Relaxed structures from a DFT study of Y in place of Hf paired with a vacancy of O at the 180° domain wall on (100) in polar orthorhombic (Pca21) Hf0.5Zr0.5O2

They can include metastable forms and reference structures, such as a clean host or a free molecule. Learned potentials proposed many of the starting structures, and made any amorphous part.

The defect with the wall at one place (Hf31O127YZr32, charge +1), relaxed in r2SCAN+rVV10:
191
Lattice="5.0629 5.039 0 -5.0629 5.039 0 0.1845 -0.3159 42.0486" pbc="T T T"
O -1.236 3.899 0.123
O 3.826 3.899 0.123
O -3.816 6.132 0.47
O 1.247 6.133 0.468
Hf -0.162 2.439 1.167
Hf -0.162 7.479 1.166
Zr -2.654 4.784 1.484
Zr 2.409 4.784 1.483
O -0.987 5.875 2.111
O 4.075 5.875 2.112
O 1.131 3.396 2.483
O 1.131 8.434 2.483
O -1.398 3.436 2.736
O -1.398 8.475 2.735
O -3.464 5.785 3.2
O 1.598 5.786 3.2
Hf -0.15 4.77 3.791
Hf -0.15 9.809 3.791
Zr 2.398 2.396 4.107
Zr 2.398 7.435 4.107
O -0.873 1.388 4.687
O -0.873 6.427 4.686
O 1.129 3.772 5.127
O 1.129 8.81 5.127
O -1.387 3.766 5.354
O 3.676 3.766 5.354
O -3.398 6.447 5.858
O 1.665 6.447 5.858
Hf -0.137 2.405 6.414
Hf -0.137 7.444 6.414
Zr -2.66 4.758 6.735
Zr 2.402 4.758 6.735
O -0.841 5.758 7.294
O 4.222 5.758 7.294
O 1.141 3.374 7.767
O 1.141 8.413 7.766
O -1.377 3.38 7.979
O -1.377 8.418 7.979
O -3.385 5.728 8.495
O 1.678 5.728 8.495
Hf -0.124 4.728 9.037
Hf -0.124 9.767 9.036
Zr 2.408 2.381 9.358
Zr 2.409 7.42 9.358
O -0.845 1.359 9.926
O -0.845 6.398 9.926
O 1.142 3.744 10.396
O 1.142 8.783 10.396
O -1.37 3.733 10.618
O 3.692 3.733 10.618
O -3.392 6.417 11.103
O 1.671 6.417 11.102
Hf -0.12 2.359 11.662
Hf -0.12 7.398 11.662
Zr -2.655 4.737 11.983
Zr 2.407 4.737 11.983
O -0.883 5.751 12.582
O 4.179 5.751 12.581
O 1.152 3.357 13.015
O 1.152 8.396 13.014
O -1.362 3.346 13.261
O -1.362 8.384 13.259
O -3.497 5.775 13.673
O 1.566 5.775 13.673
Hf -0.085 4.679 14.288
Hf -0.085 9.718 14.287
Zr 2.415 2.339 14.603
Zr 2.416 7.377 14.602
O -1.239 6.012 15.28
O 3.824 6.011 15.28
O -3.745 3.799 15.639
O 1.318 3.799 15.643
O -1.176 3.544 15.891
O -1.177 8.581 15.888
O 1.383 1.335 16.261
O 1.385 6.373 16.262
Zr -2.274 5.005 16.911
Zr 2.79 5.004 16.911
Hf 0.224 2.667 17.23
Hf 0.223 7.705 17.227
O -1.423 1.568 17.866
O -1.424 6.606 17.868
O -3.56 3.994 18.268
O 1.503 3.996 18.278
O -1.011 3.99 18.518
O 4.052 3.991 18.51
O 1.023 1.595 18.96
O 1.019 6.632 18.964
Zr -2.267 2.603 19.529
Zr 2.799 2.604 19.529
Hf -4.802 4.983 19.852
Hf 0.261 4.982 19.859
O -1.534 5.961 20.435
O 3.524 5.956 20.431
O -3.553 3.613 20.904
O 1.512 3.608 20.93
O -1.001 3.59 21.136
O -1 8.619 21.117
O 0.971 0.946 21.619
O 0.978 5.971 21.629
Zr -2.275 4.955 22.152
Zr 2.801 4.958 22.15
Hf 0.264 2.627 22.489
Hf 0.257 7.649 22.477
O -1.546 1.624 23.032
O -1.551 6.648 23.048
O -3.556 3.952 23.518
O 1.522 3.973 23.596
O 4.061 3.992 23.706
O -1.003 3.989 23.776
O 0.974 1.6 24.263
O 0.93 6.634 24.311
Zr -2.27 2.594 24.768
Zr 2.812 2.583 24.76
Hf -4.817 4.958 25.072
Hf 0.279 4.902 25.161
O 3.51 5.972 25.68
O -1.503 5.962 25.767
O -3.509 3.654 26.094
O -1.061 8.675 26.24
O 1.516 3.444 26.257
O -1.003 3.545 26.418
O 0.889 0.812 26.974
O 1.009 5.756 26.959
Zr -2.307 4.873 27.435
Zr 2.817 4.919 27.408
Y 0.18 7.605 27.562
Hf 0.276 2.569 27.755
O -1.648 1.588 28.35
O -1.618 6.527 28.401
O -3.504 3.718 28.938
O 1.532 4 28.948
O -0.956 3.908 29.042
O 4.056 3.921 29.028
O 0.942 1.568 29.553
Zr 2.839 2.513 30.072
Zr -2.102 2.576 30.137
Hf -4.741 4.842 30.374
Hf 0.286 4.682 30.521
O 3.583 5.848 30.923
O -1.436 5.845 30.95
O -3.444 3.499 31.471
O 1.589 3.45 31.557
O -0.912 8.537 31.633
O -0.896 3.474 31.669
O 1.121 5.988 31.862
O 1.039 0.8 32.148
Zr -2.219 4.896 32.745
Zr 2.908 4.861 32.7
Hf 0.366 7.566 33.023
Hf 0.382 2.469 33.108
O -1.448 1.515 33.545
O -1.44 6.568 33.537
O -3.453 3.86 34.094
O 1.621 3.886 34.092
O -0.906 3.856 34.276
O 4.173 3.871 34.257
O 1.085 6.483 34.662
O 1.109 1.469 34.759
Zr -2.17 2.48 35.348
Zr 2.92 2.506 35.358
Hf -4.689 4.829 35.681
Hf 0.373 4.832 35.665
O -1.426 5.837 36.17
O 3.635 5.826 36.17
O -3.443 3.458 36.695
O 1.625 3.464 36.7
O -0.891 3.476 36.913
O -0.888 8.517 36.914
O 1.121 5.871 37.32
O 1.11 0.812 37.351
Zr -2.161 4.844 37.98
Zr 2.897 4.848 37.983
Hf 0.386 2.465 38.294
Hf 0.388 7.503 38.298
O -1.369 1.462 38.825
O -1.366 6.498 38.825
O -3.429 3.81 39.311
O 1.632 3.812 39.31
O -0.893 3.841 39.56
O 4.17 3.841 39.559
O 1.227 1.362 39.914
O 1.23 6.394 39.905
Zr -2.177 2.463 40.604
Zr 2.885 2.463 40.604
Hf -4.664 4.806 40.918
Hf 0.399 4.804 40.919
O -1.004 1.118 41.553
O -1.002 6.158 41.551
O 1.478 3.344 41.922
O 1.477 8.382 41.92

The defect with the wall at one place (Hf31O127YZr32, charge +1), relaxed in r2SCAN+rVV10:
191
Lattice="5.0629 5.039 0 -5.0629 5.039 0 0.1845 -0.3159 42.0486" pbc="T T T"
O -1.256 3.864 0.114
O 3.807 3.866 0.112
O -3.833 6.113 0.456
O 1.231 6.114 0.455
Hf -0.153 2.437 1.127
Hf -0.153 7.476 1.126
Zr -2.641 4.795 1.428
Zr 2.422 4.796 1.425
O -0.985 5.89 2.114
O 4.074 5.894 2.119
O 1.138 3.429 2.462
O 1.139 8.465 2.466
O -1.383 3.455 2.725
O -1.383 8.493 2.718
O -3.45 5.821 3.188
O 1.614 5.819 3.191
Hf -0.137 4.813 3.742
Hf -0.138 9.849 3.742
Zr 2.412 2.436 4.051
Zr 2.416 7.469 4.056
O -0.847 1.433 4.684
O -0.851 6.478 4.673
O 1.151 3.82 5.104
O 1.152 8.859 5.111
O -1.367 3.819 5.337
O 3.692 3.836 5.324
O -3.374 6.505 5.853
O 1.695 6.515 5.865
Hf -0.105 2.476 6.363
Hf -0.113 7.512 6.36
Zr -2.629 4.815 6.679
Zr 2.429 4.825 6.684
O -0.794 5.809 7.248
O -0.826 0.808 7.294
O 1.164 3.476 7.735
O 1.164 8.499 7.766
O -1.35 8.477 7.913
O -1.358 3.454 7.982
O -3.352 5.823 8.472
O 1.736 5.826 8.552
Hf -0.102 4.84 8.987
Hf -0.085 9.87 8.956
Zr 2.434 2.467 9.277
Zr 2.461 7.539 9.358
O -0.728 1.505 9.946
O -0.874 6.462 9.853
O 1.161 3.843 10.37
O -3.842 3.926 10.398
O 3.703 3.916 10.438
O -1.333 3.86 10.642
O -3.288 6.636 11.212
O 1.861 6.567 11.264
Hf -0.074 2.536 11.644
Y -0.111 7.528 11.66
Zr 2.544 4.801 11.779
Zr -2.639 4.865 11.97
O -0.847 0.858 12.576
O -0.871 5.779 12.649
O 1.152 3.853 13.075
O 1.188 8.555 13.211
O -1.368 3.425 13.268
O 3.641 3.595 13.267
O -3.444 5.957 13.768
Hf -0.283 4.815 14.337
Hf 4.913 4.925 14.3
Zr 2.392 2.583 14.607
Zr -2.664 2.72 14.743
O -0.911 1.554 15.208
O -0.848 6.602 15.153
O 1.092 3.943 15.659
O -3.956 4.005 15.774
O -1.446 3.943 15.872
O 3.653 3.923 15.873
O 1.591 6.528 16.184
O 1.68 1.621 16.417
Hf -0.178 7.616 16.93
Hf -0.131 2.548 16.959
Zr 2.375 4.904 17.262
Zr -2.719 4.965 17.338
O -0.856 0.879 17.8
O -0.863 5.927 17.794
O 1.113 3.551 18.306
O 1.106 8.558 18.315
O -1.402 3.564 18.478
O 3.647 3.559 18.48
O -3.418 5.914 19.039
O 1.667 5.932 18.955
Hf -0.148 4.93 19.562
Hf 4.892 4.911 19.583
Zr 2.386 2.584 19.915
Zr 2.385 7.618 19.901
O -0.848 1.577 20.423
O -0.843 6.625 20.417
O -3.939 3.974 20.927
O 1.129 3.98 20.918
O 3.668 3.95 21.114
O -1.391 3.954 21.106
O 1.676 1.619 21.644
O 1.669 6.643 21.621
Hf -0.136 2.611 22.195
Hf -0.132 7.646 22.199
Zr -2.663 4.953 22.522
Zr 2.398 4.955 22.528
O -0.844 0.93 23.055
O -0.842 5.965 23.054
O 1.136 3.582 23.542
O 1.139 8.618 23.543
O -1.376 3.602 23.749
O 3.688 3.602 23.751
O -3.39 5.951 24.238
O 1.67 5.957 24.234
Hf -0.122 4.97 24.821
Hf 4.943 4.971 24.821
Zr -2.653 2.595 25.147
Zr 2.409 2.592 25.146
O -0.875 1.588 25.707
O -0.875 6.627 25.707
O -3.904 3.983 26.157
O 1.159 3.983 26.155
O -1.355 3.986 26.395
O 3.708 3.986 26.395
O 1.571 1.557 26.803
O 1.571 6.596 26.802
Hf -0.072 2.661 27.446
Hf -0.072 7.7 27.446
Zr -2.637 4.997 27.764
Zr 2.427 4.997 27.763
O -1.228 1.324 28.403
O -1.228 6.362 28.403
O 1.334 3.531 28.779
O 1.334 8.57 28.78
O -1.16 3.788 29.029
O 3.903 3.788 29.029
O -3.663 6.001 29.389
O 1.4 6.001 29.389
Zr -2.251 2.325 30.073
Zr -2.251 7.364 30.073
Hf 0.252 4.665 30.387
Hf 0.252 9.703 30.387
O -1.396 5.764 30.994
O 3.667 5.764 30.994
O 1.53 3.332 31.408
O 1.531 8.371 31.408
O -0.983 3.345 31.657
O -0.983 8.384 31.657
O 1.06 0.7 32.08
O 1.06 5.739 32.08
Zr -2.234 4.726 32.693
Zr 2.829 4.726 32.693
Hf 0.298 2.345 33.01
Hf 0.298 7.384 33.01
O -1.485 6.398 33.568
O 3.578 6.398 33.568
O -3.513 3.717 34.046
O 1.55 3.717 34.046
O -0.963 3.726 34.279
O 4.1 3.726 34.279
O 1.04 1.339 34.727
O 1.04 6.378 34.727
Zr -2.224 2.366 35.319
Zr -2.224 7.405 35.319
Hf -4.749 4.713 35.632
Hf 0.314 4.713 35.632
O -1.468 5.728 36.184
O 3.595 5.728 36.184
O -3.493 3.373 36.679
O 1.57 3.373 36.679
O -0.949 3.368 36.919
O -0.949 8.407 36.918
O 1.066 0.723 37.34
O 1.066 5.762 37.339
Zr -2.207 4.761 37.944
Zr 2.856 4.761 37.944
Hf 0.344 2.381 38.255
Hf 0.344 7.42 38.255
O -1.4 1.366 38.846
O -1.4 6.405 38.846
O -3.475 3.732 39.294
O 1.588 3.732 39.294
O -0.934 3.766 39.558
O 4.129 3.767 39.557
O 1.193 1.301 39.912
O 1.193 6.339 39.912
Zr -2.212 2.393 40.571
Zr 2.851 2.394 40.57
Hf -4.705 4.752 40.871
Hf 0.358 4.752 40.871
O -1.029 1.073 41.577
O -1.029 6.112 41.576
O 1.46 3.326 41.904
O 1.46 8.365 41.906

The defect with the wall at one place (Hf31O127YZr32, charge +1), relaxed in r2SCAN+rVV10:
191
Lattice="5.0629 5.039 0 -5.0629 5.039 0 0.1845 -0.3159 42.0486" pbc="T T T"
O -1.248 3.901 0.121
O 3.814 3.901 0.121
O -3.83 6.133 0.473
O 1.233 6.133 0.473
Hf -0.175 2.44 1.154
Hf -0.175 7.479 1.154
Zr -2.665 4.784 1.47
Zr 2.398 4.784 1.47
O -1 5.878 2.114
O 4.062 5.879 2.114
O 1.119 3.398 2.48
O 1.119 8.437 2.48
O -1.409 3.436 2.732
O -1.409 8.475 2.732
O -3.475 5.786 3.201
O 1.587 5.786 3.201
Hf -0.162 4.772 3.778
Hf -0.162 9.811 3.778
Zr 2.387 2.397 4.093
Zr 2.387 7.436 4.093
O -0.886 1.388 4.687
O -0.886 6.427 4.687
O 1.117 3.771 5.123
O 1.117 8.809 5.123
O 3.664 3.768 5.35
O -1.399 3.768 5.35
O -3.409 6.449 5.859
O 1.654 6.448 5.858
Hf -0.149 2.405 6.401
Hf -0.148 7.444 6.401
Zr -2.673 4.758 6.72
Zr 2.39 4.758 6.72
O -0.853 5.759 7.293
O 4.209 5.76 7.293
O 1.129 3.376 7.763
O 1.129 8.415 7.762
O -1.39 3.379 7.975
O -1.39 8.417 7.974
O -3.396 5.727 8.494
O 1.666 5.727 8.495
Hf -0.136 4.729 9.023
Hf -0.136 9.768 9.022
Zr 2.395 2.383 9.343
Zr 2.396 7.421 9.344
O -0.856 1.359 9.925
O -0.86 6.396 9.925
O 1.127 3.742 10.394
O 1.128 8.78 10.39
O -1.384 3.733 10.615
O 3.679 3.735 10.611
O -3.403 6.419 11.103
O 1.66 6.416 11.102
Hf -0.132 2.358 11.649
Hf -0.134 7.397 11.646
Zr -2.667 4.738 11.967
Zr 2.393 4.735 11.968
O -0.892 5.749 12.581
O 4.165 5.752 12.579
O 1.138 3.358 13.017
O 1.141 8.396 13.003
O -1.376 8.38 13.248
O -1.374 3.345 13.259
O -3.505 5.774 13.675
O 1.555 5.774 13.678
Hf -0.098 4.68 14.277
Hf -0.095 9.713 14.266
Zr 2.402 2.342 14.592
Zr 2.408 7.377 14.587
O -1.244 6.015 15.283
O 3.818 6.006 15.276
O -3.753 3.799 15.619
O 1.312 3.809 15.651
O -1.182 3.542 15.895
O -1.184 8.571 15.871
O 1.378 1.349 16.271
O 1.393 6.38 16.28
Zr -2.288 5.005 16.898
Zr 2.798 5.006 16.892
Hf 0.222 2.688 17.232
Hf 0.211 7.7 17.209
O -1.408 1.564 17.873
O -1.429 6.595 17.884
O -3.577 3.99 18.223
O 1.503 4.014 18.306
O -1.019 4.005 18.537
O 4.047 4.008 18.461
O 1.037 1.608 18.97
O 0.987 6.642 19.019
Zr -2.282 2.619 19.514
Zr 2.809 2.611 19.504
Hf -4.836 5.017 19.807
Hf 0.263 4.953 19.902
O -1.478 6.028 20.548
O 3.54 6.041 20.466
O -3.529 3.705 20.817
O 1.491 3.49 20.982
O -1.08 8.727 20.989
O -1.023 3.6 21.176
O 0.903 0.867 21.706
O 1.022 5.815 21.682
Zr -2.323 4.914 22.187
Zr 2.805 4.958 22.158
Y 0.159 7.644 22.299
Hf 0.256 2.609 22.497
O -1.65 1.62 23.107
O -1.6 6.547 23.17
O -3.521 3.75 23.679
O 1.511 4.035 23.684
O -0.974 3.938 23.797
O 4.038 3.958 23.774
O 0.94 1.596 24.29
Zr 2.826 2.547 24.819
Zr -2.12 2.609 24.888
Hf -4.756 4.879 25.12
Hf 0.266 4.721 25.267
O -1.458 5.878 25.706
O 3.57 5.882 25.67
O -3.462 3.54 26.22
O 1.571 3.49 26.302
O -0.913 3.508 26.415
O -0.928 8.569 26.375
O 1.103 6.029 26.605
O 1.017 0.837 26.898
Zr 2.893 4.895 27.446
Zr -2.235 4.932 27.492
Hf 0.349 7.605 27.771
Hf 0.363 2.508 27.855
O -1.475 1.558 28.285
O -1.466 6.611 28.28
O -3.47 3.898 28.847
O 1.605 3.924 28.842
O -0.921 3.898 29.014
O 4.158 3.913 28.994
O 1.054 6.526 29.419
O 1.076 1.512 29.517
Zr -2.186 2.518 30.089
Zr 2.903 2.541 30.099
Hf -4.71 4.865 30.431
Hf 0.352 4.868 30.415
O 3.592 5.846 30.899
O -1.468 5.857 30.9
O -3.463 3.485 31.451
O 1.605 3.491 31.455
O -0.909 3.501 31.635
O -0.906 8.542 31.636
O 1.054 0.826 32.133
O 1.064 5.884 32.104
Zr -2.178 4.861 32.715
Zr 2.882 4.864 32.718
Hf 0.355 2.513 33.041
Hf 0.357 7.55 33.047
O -1.464 1.528 33.527
O -1.46 6.563 33.528
O -3.452 3.874 34.075
O 1.609 3.877 34.073
O -0.909 3.868 34.269
O 4.154 3.868 34.268
O 1.063 1.492 34.746
O 1.066 6.525 34.74
Zr -2.172 2.493 35.343
Zr 2.889 2.492 35.342
Hf -4.699 4.843 35.66
Hf 0.363 4.841 35.661
O -1.444 5.833 36.167
O 3.619 5.833 36.167
O -3.448 3.473 36.692
O 1.615 3.474 36.693
O -0.9 3.479 36.913
O -0.9 8.518 36.912
O 1.099 0.821 37.346
O 1.1 5.861 37.344
Zr -2.173 4.848 37.97
Zr 2.89 4.848 37.97
Hf 0.376 2.471 38.284
Hf 0.376 7.511 38.283
O -1.378 1.464 38.826
O -1.378 6.503 38.826
O -3.44 3.814 39.308
O 1.623 3.814 39.308
O -0.904 3.846 39.558
O 4.159 3.846 39.558
O 1.216 1.366 39.915
O 1.215 6.404 39.914
Zr -2.187 2.466 40.591
Zr 2.876 2.466 40.591
Hf -4.674 4.808 40.907
Hf 0.389 4.808 40.907
O -1.017 1.118 41.554
O -1.017 6.157 41.555
O 1.466 3.347 41.918
O 1.466 8.385 41.918

The defect with the wall at one place (Hf31O127YZr32, charge +1), relaxed in r2SCAN+rVV10:
191
Lattice="5.0629 5.039 0 -5.0629 5.039 0 0.1845 -0.3159 42.0486" pbc="T T T"
O -1.257 3.896 0.123
O 3.806 3.896 0.123
O -3.835 6.144 0.458
O 1.229 6.144 0.458
Hf -0.161 2.465 1.157
Hf -0.161 7.504 1.157
Zr -2.656 4.82 1.462
Zr 2.407 4.82 1.462
O -0.999 5.917 2.113
O 4.064 5.917 2.113
O 1.121 3.454 2.478
O 1.121 8.493 2.478
O -1.401 3.485 2.736
O -1.401 8.523 2.735
O -3.47 5.852 3.192
O 1.593 5.852 3.192
Hf -0.161 4.844 3.776
Hf 4.901 4.844 3.776
Zr 2.387 2.466 4.091
Zr 2.387 7.505 4.091
O -0.877 1.47 4.684
O -0.877 6.509 4.684
O 1.123 3.858 5.121
O 1.123 8.897 5.121
O -1.399 3.858 5.347
O 3.664 3.858 5.347
O -3.408 6.544 5.861
O 1.655 6.544 5.86
Hf -0.143 2.513 6.398
Hf -0.143 7.552 6.398
Zr -2.666 4.859 6.719
Zr 2.396 4.859 6.719
O -0.851 0.834 7.288
O -0.85 5.872 7.288
O 1.127 3.498 7.766
O 1.128 8.537 7.765
O -1.387 3.5 7.971
O -1.387 8.538 7.97
O -3.382 5.855 8.499
O 1.681 5.854 8.5
Hf -0.137 4.875 9.018
Hf 4.926 4.875 9.018
Zr 2.397 2.519 9.344
Zr 2.398 7.558 9.345
O -0.834 1.523 9.913
O -0.837 6.561 9.913
O -3.929 3.904 10.393
O 1.134 3.904 10.396
O -1.384 3.902 10.598
O 3.679 3.904 10.595
O 1.68 1.558 11.129
O 1.681 6.596 11.128
Hf -0.128 2.552 11.642
Hf -0.128 7.592 11.642
Zr -2.66 4.897 11.966
Zr 2.4 4.895 11.963
O -0.853 0.885 12.549
O -0.844 5.92 12.549
O 1.131 3.54 13.025
O 1.134 8.579 13.016
O -1.378 3.548 13.242
O 3.683 3.541 13.232
O -3.393 5.904 13.733
O 1.67 5.899 13.736
Hf -0.127 4.925 14.27
Hf 4.933 4.925 14.264
Zr 2.395 2.552 14.589
Zr 2.404 7.583 14.589
O -0.876 1.539 15.21
O -0.895 6.567 15.209
O -3.915 3.928 15.62
O 1.142 3.929 15.65
O -1.367 3.937 15.889
O 3.687 3.951 15.86
O 1.57 1.519 16.32
O 1.571 6.555 16.312
Hf -0.091 2.606 16.903
Hf -0.095 7.657 16.877
Zr -2.64 4.946 17.207
Zr 2.404 4.945 17.219
O -1.218 1.262 17.92
O -1.214 6.31 17.924
O 1.305 8.533 18.22
O 1.315 3.476 18.292
O -1.181 3.753 18.538
O 3.879 3.762 18.462
O -3.628 5.937 18.921
O 1.402 5.92 18.931
Zr -2.286 2.293 19.523
Zr -2.252 7.326 19.5
Hf 0.192 9.698 19.796
Hf 0.229 4.579 19.895
O -1.356 5.794 20.613
O 3.706 5.833 20.551
O 1.507 8.394 20.801
O 1.449 3.143 20.947
O -1.108 8.436 21.001
O -1.049 3.328 21.197
O 1.086 5.54 21.605
O -4.104 5.593 21.706
Zr -2.33 4.63 22.199
Zr 2.806 4.681 22.159
Y 0.132 7.311 22.289
Hf 0.219 2.274 22.482
O 3.411 6.358 23.139
O -1.565 6.222 23.223
O 1.486 3.765 23.656
O 1.522 8.486 23.675
O -0.99 3.64 23.811
O -1.036 8.712 23.775
O 0.953 1.317 24.273
Zr -2.253 7.334 24.82
Zr -2.148 2.352 24.912
Hf 0.295 9.657 25.114
Hf 0.245 4.481 25.248
O -1.464 5.643 25.727
O 3.584 5.639 25.676
O 1.592 8.37 26.23
O 1.558 3.272 26.288
O -0.928 3.282 26.418
O -0.944 8.333 26.378
O 1.106 5.828 26.562
O -4.055 5.666 26.892
Zr 2.885 4.684 27.44
Zr -2.244 4.729 27.496
Hf 0.35 2.296 27.848
Hf 0.341 7.392 27.768
O -1.471 6.41 28.288
O 3.572 6.395 28.283
O -3.489 3.702 28.848
O 1.587 3.729 28.83
O -0.934 3.703 29.016
O -0.915 8.76 28.99
O 1.052 6.329 29.411
O 1.072 1.323 29.516
Zr -2.203 2.344 30.088
Zr -2.176 7.408 30.096
Hf -4.724 4.687 30.43
Hf 0.335 4.689 30.413
O -1.476 5.692 30.9
O 3.584 5.68 30.897
O 1.593 3.333 31.452
O 1.59 8.365 31.452
O -0.926 3.342 31.637
O -0.923 8.382 31.635
O 1.036 0.674 32.131
O 1.047 5.733 32.099
Zr -2.188 4.724 32.713
Zr 2.871 4.727 32.714
Hf 0.343 2.369 33.039
Hf 0.346 7.407 33.044
O -1.48 1.394 33.528
O -1.475 6.431 33.529
O -3.468 3.749 34.072
O 1.592 3.752 34.068
O -0.919 3.743 34.269
O 4.143 3.743 34.267
O 1.055 1.374 34.745
O 1.059 6.405 34.738
Zr -2.19 2.39 35.342
Zr -2.192 7.428 35.341
Hf -4.716 4.735 35.66
Hf 0.347 4.733 35.661
O -1.454 5.738 36.167
O 3.609 5.737 36.167
O -3.461 3.383 36.691
O 1.602 3.384 36.692
O -0.919 3.391 36.915
O -0.919 8.429 36.914
O 1.081 0.739 37.345
O 1.081 5.779 37.343
Zr -2.184 4.779 37.969
Zr 2.879 4.779 37.969
Hf 0.364 2.4 38.283
Hf 0.364 7.439 38.282
O -1.392 1.396 38.835
O -1.392 6.435 38.835
O -3.459 3.763 39.302
O 1.603 3.763 39.302
O -0.917 3.789 39.56
O 4.146 3.789 39.56
O 1.206 1.324 39.913
O 1.205 6.362 39.913
Zr -2.207 2.428 40.597
Zr 2.856 2.428 40.597
Hf -4.698 4.782 40.901
Hf 0.365 4.782 40.901
O -1.021 1.107 41.567
O -1.021 6.146 41.567
O 1.462 3.35 41.915
O 1.462 8.389 41.915

The defect with the wall at one place (Hf31O127YZr32, charge +1), relaxed in r2SCAN+rVV10:
191
Lattice="5.0629 5.039 0 -5.0629 5.039 0 0.1845 -0.3159 42.0486" pbc="T T T"
O -1.305 3.845 0.12
O 3.758 3.846 0.12
O -3.873 6.094 0.447
O 1.19 6.094 0.447
Hf -0.203 2.41 1.153
Hf -0.203 7.449 1.153
Zr -2.689 4.766 1.459
Zr 2.373 4.766 1.459
O -1.02 5.849 2.118
O 4.042 5.849 2.118
O 1.106 3.376 2.466
O 1.106 8.414 2.467
O -1.418 3.415 2.732
O -1.419 8.454 2.732
O -3.485 5.771 3.192
O 1.578 5.771 3.192
Hf -0.158 4.743 3.777
Hf -0.158 9.782 3.777
Zr 2.402 2.367 4.091
Zr 2.402 7.406 4.091
O -0.866 1.366 4.692
O -0.866 6.405 4.692
O 1.144 3.75 5.116
O 1.144 8.789 5.116
O 3.692 3.746 5.35
O -1.371 3.746 5.35
O -3.375 6.427 5.864
O 1.688 6.427 5.864
Hf -0.106 2.393 6.403
Hf -0.106 7.432 6.403
Zr -2.621 4.745 6.726
Zr 2.442 4.745 6.726
O -0.794 5.742 7.298
O 4.269 5.742 7.298
O 1.188 3.364 7.765
O 1.188 8.403 7.766
O -1.329 3.367 7.974
O -1.329 8.405 7.973
O -3.316 5.715 8.512
O 1.747 5.715 8.513
Hf -0.061 4.72 9.027
Hf -0.062 9.758 9.027
Zr 2.482 2.37 9.355
Zr 2.483 7.409 9.356
O -0.746 1.37 9.922
O -0.746 6.41 9.921
O 1.224 3.744 10.404
O 1.224 8.783 10.405
O -1.289 3.74 10.602
O 3.774 3.742 10.599
O -3.268 6.43 11.149
O 1.795 6.431 11.15
Hf -0.023 2.377 11.653
Hf -0.023 7.416 11.652
Zr -2.544 4.727 11.983
Zr 2.518 4.727 11.981
O -0.701 5.719 12.549
O -0.705 0.683 12.553
O 1.262 3.347 13.035
O 1.262 8.383 13.04
O -1.253 3.349 13.235
O -1.253 8.385 13.224
O -3.23 5.692 13.781
O 1.833 5.693 13.787
Hf 0.016 4.706 14.279
Hf 0.015 9.741 14.277
Zr -2.508 7.397 14.604
Zr 2.557 7.395 14.609
O -0.664 1.355 15.184
O -0.669 6.398 15.177
O -3.766 3.727 15.674
O 1.296 3.727 15.662
O -1.214 3.717 15.872
O 3.843 3.738 15.851
O -3.197 6.41 16.41
O 1.876 6.421 16.424
Hf 0.055 2.36 16.902
Hf 0.048 7.397 16.903
Zr -2.471 4.703 17.238
Zr 2.589 4.718 17.23
O -0.653 0.687 17.831
O -0.612 5.684 17.793
O 1.333 3.352 18.272
O 1.334 8.363 18.316
O -1.179 8.353 18.441
O -1.189 3.333 18.546
O -3.188 5.69 19.011
O 1.921 5.688 19.119
Hf 0.087 4.685 19.547
Hf 0.087 9.73 19.505
Zr -2.452 7.377 19.804
Zr -2.405 2.357 19.931
O -0.701 6.286 20.422
O -0.541 1.36 20.508
O 1.332 3.662 20.908
O -3.654 3.783 20.938
O 3.875 3.757 20.971
O -1.131 3.686 21.271
O -3.042 6.471 21.702
O 1.999 6.419 21.831
Y 0.047 7.372 22.193
Hf 0.168 2.289 22.274
Zr 2.693 4.651 22.331
Zr -2.423 4.712 22.5
O 4.325 5.671 23.067
O -0.756 5.703 23.409
O 1.298 3.787 23.624
O 1.359 8.523 23.714
O -1.237 8.405 23.801
O -1.164 3.184 23.883
O -3.657 6.077 24.069
Hf 5.079 4.791 24.888
Zr 2.543 2.395 24.992
Hf -0.127 4.63 25.048
Zr 2.493 7.452 25.149
O 3.288 5.658 25.485
O -1.674 5.76 25.813
O 1.266 3.459 26.232
O 1.276 8.594 26.271
O -1.25 3.423 26.437
O 0.942 6.051 26.391
O -1.201 8.486 26.424
O 0.769 0.874 26.7
Zr 2.616 4.787 27.407
Zr -2.542 4.873 27.507
Hf 0.092 7.5 27.737
Hf 0.096 2.441 27.79
O 3.335 6.495 28.193
O -1.687 6.516 28.288
O -3.737 3.777 28.839
O 1.356 3.813 28.793
O -1.177 3.794 29.02
O 3.906 3.82 28.997
O 0.851 6.387 29.348
O 0.87 1.372 29.411
Zr -2.427 2.415 30.059
Zr 2.67 2.447 30.076
Hf 0.12 4.77 30.392
Hf 0.129 9.806 30.405
O -1.668 5.782 30.888
O 3.392 5.771 30.867
O 1.384 3.407 31.419
O 1.389 8.433 31.427
O -1.125 3.416 31.631
O -1.121 8.459 31.63
O 0.865 0.754 32.086
O 0.871 5.806 32.063
Zr -2.375 4.782 32.697
Zr 2.681 4.788 32.697
Hf 0.163 2.43 33.021
Hf 0.166 7.468 33.029
O -1.634 6.47 33.516
O 3.424 6.473 33.51
O 1.428 3.791 34.047
O -3.633 3.79 34.054
O -1.085 3.782 34.265
O 3.976 3.783 34.263
O 0.902 1.406 34.716
O 0.907 6.438 34.71
Zr -2.338 2.41 35.331
Zr 2.723 2.409 35.329
Hf -4.857 4.763 35.648
Hf 0.205 4.761 35.649
O -1.584 5.767 36.159
O 3.478 5.766 36.158
O 1.468 3.406 36.676
O 1.469 8.444 36.676
O -1.045 3.409 36.913
O -1.045 8.448 36.913
O 0.971 0.755 37.322
O 0.971 5.795 37.321
Zr -2.304 4.786 37.966
Zr 2.759 4.786 37.965
Hf 0.256 2.406 38.275
Hf 0.256 7.446 38.275
O -1.478 1.384 38.827
O -1.478 6.423 38.827
O -3.547 3.739 39.296
O 1.516 3.739 39.296
O -1.008 3.775 39.562
O 4.055 3.775 39.562
O 1.126 1.296 39.893
O 1.126 6.335 39.893
Zr -2.278 2.388 40.596
Zr 2.785 2.389 40.596
Hf -4.76 4.746 40.899
Hf 0.303 4.746 40.898
O -1.082 1.066 41.566
O -1.082 6.105 41.566
O 1.405 3.308 41.908
O 1.405 8.347 41.908
